Relaxed structures from a DFT study of atomic F adsorbed on Ru/Si-terminated CsCl-type RuSi(110)

They can include metastable forms and reference structures, such as a clean host or a free molecule. Learned potentials proposed many of the starting structures, and made any amorphous part.

A slab (FRu32Si32), relaxed in rev-vdW-DF2 with the first 32 atoms held:
65
Lattice="10.1525 0 0 -3.3842 9.5719 0 0 0 22.5" pbc="T T F"
Ru 0.846 1.196 6
Si 3.384 1.196 6
Ru 5.922 1.196 6
Si 8.46 1.196 6
Si 0 3.59 6
Ru 2.538 3.59 6
Si 5.076 3.59 6
Ru 7.614 3.59 6
Ru -0.846 5.982 6
Si 1.692 5.982 6
Ru 4.23 5.982 6
Si 6.768 5.982 6
Si -1.692 8.375 6
Ru 0.846 8.375 6
Si 3.384 8.375 6
Ru 5.922 8.375 6
Si 0 0 8.072
Ru 2.538 0 8.072
Si 5.076 0 8.072
Ru 7.614 0 8.072
Ru -0.846 2.393 8.072
Si 1.692 2.393 8.072
Ru 4.23 2.393 8.072
Si 6.768 2.393 8.072
Si -1.692 4.786 8.072
Ru 0.846 4.786 8.072
Si 3.384 4.786 8.072
Ru 5.922 4.786 8.072
Ru -2.538 7.179 8.072
Si 0 7.179 8.072
Ru 2.538 7.179 8.072
Si 5.076 7.179 8.072
Ru -0.865 5.956 10.043
Ru 0.865 8.401 10.043
Ru 0.847 1.192 10.089
Ru 5.928 1.204 10.094
Ru 2.536 3.592 10.089
Ru 7.608 3.58 10.093
Ru 4.226 5.982 10.089
Ru 5.925 8.375 10.089
Si 3.384 1.193 10.181
Si 8.457 1.199 10.186
Si 0 3.592 10.181
Si 5.08 3.587 10.186
Si 1.658 6.006 10.201
Si 6.771 5.984 10.181
Si -1.658 8.351 10.201
Si 3.381 8.374 10.181
Ru -0.839 2.398 12.126
Ru 4.223 2.389 12.126
Ru 0.831 4.808 12.131
Ru 5.924 4.795 12.126
Ru -2.512 7.171 12.131
Ru 2.512 7.186 12.131
Ru -0.83 9.55 12.13
Ru 4.229 9.564 12.126
Si 10.148 0.003 12.243
Si 3.389 4.782 12.243
Si 1.692 2.393 12.265
Si 6.768 2.393 12.257
Si -1.658 4.833 12.27
Si 5.076 7.179 12.265
Si 1.659 9.525 12.27
Si -0.001 7.179 12.895
F 0.001 7.181 14.53

A slab (FRu32Si32), relaxed in rev-vdW-DF2 with the first 32 atoms held:
65
Lattice="10.1525 0 0 -3.3842 9.5719 0 0 0 22.5" pbc="T T F"
Ru 0.846 1.196 6
Si 3.384 1.196 6
Ru 5.922 1.196 6
Si 8.46 1.196 6
Si 0 3.59 6
Ru 2.538 3.59 6
Si 5.076 3.59 6
Ru 7.614 3.59 6
Ru -0.846 5.982 6
Si 1.692 5.982 6
Ru 4.23 5.982 6
Si 6.768 5.982 6
Si -1.692 8.375 6
Ru 0.846 8.375 6
Si 3.384 8.375 6
Ru 5.922 8.375 6
Si 0 0 8.072
Ru 2.538 0 8.072
Si 5.076 0 8.072
Ru 7.614 0 8.072
Ru -0.846 2.393 8.072
Si 1.692 2.393 8.072
Ru 4.23 2.393 8.072
Si 6.768 2.393 8.072
Si -1.692 4.786 8.072
Ru 0.846 4.786 8.072
Si 3.384 4.786 8.072
Ru 5.922 4.786 8.072
Ru -2.538 7.179 8.072
Si 0 7.179 8.072
Ru 2.538 7.179 8.072
Si 5.076 7.179 8.072
Ru 0.845 1.193 10.092
Ru 5.927 1.193 10.086
Ru 2.533 3.592 10.086
Ru 7.615 3.592 10.091
Ru -0.884 6.01 10.108
Ru 4.232 5.984 10.092
Ru 5.96 8.348 10.107
Ru 0.843 8.374 10.092
Si 3.386 1.199 10.175
Si 8.46 1.194 10.179
Si 0 3.592 10.18
Si 5.074 3.587 10.175
Si 1.69 5.982 10.179
Si 6.761 5.973 10.214
Si -1.685 8.386 10.214
Si 3.386 8.376 10.18
Ru 2.558 0.029 12.134
Ru -0.847 2.393 12.13
Ru 4.23 2.393 12.116
Ru 0.833 4.795 12.117
Ru 5.901 4.756 12.133
Ru 2.537 7.178 12.13
Ru 4.244 9.562 12.117
Si 0.008 0.033 12.228
Si 8.452 4.754 12.228
Ru -2.538 7.179 12.23
Si 0.027 7.196 12.228
Si 5.048 7.159 12.228
Si 5.101 0.015 12.285
Si 1.697 2.421 12.286
Si 6.763 2.364 12.285
Si 3.359 4.772 12.286
F 7.613 7.178 14.211
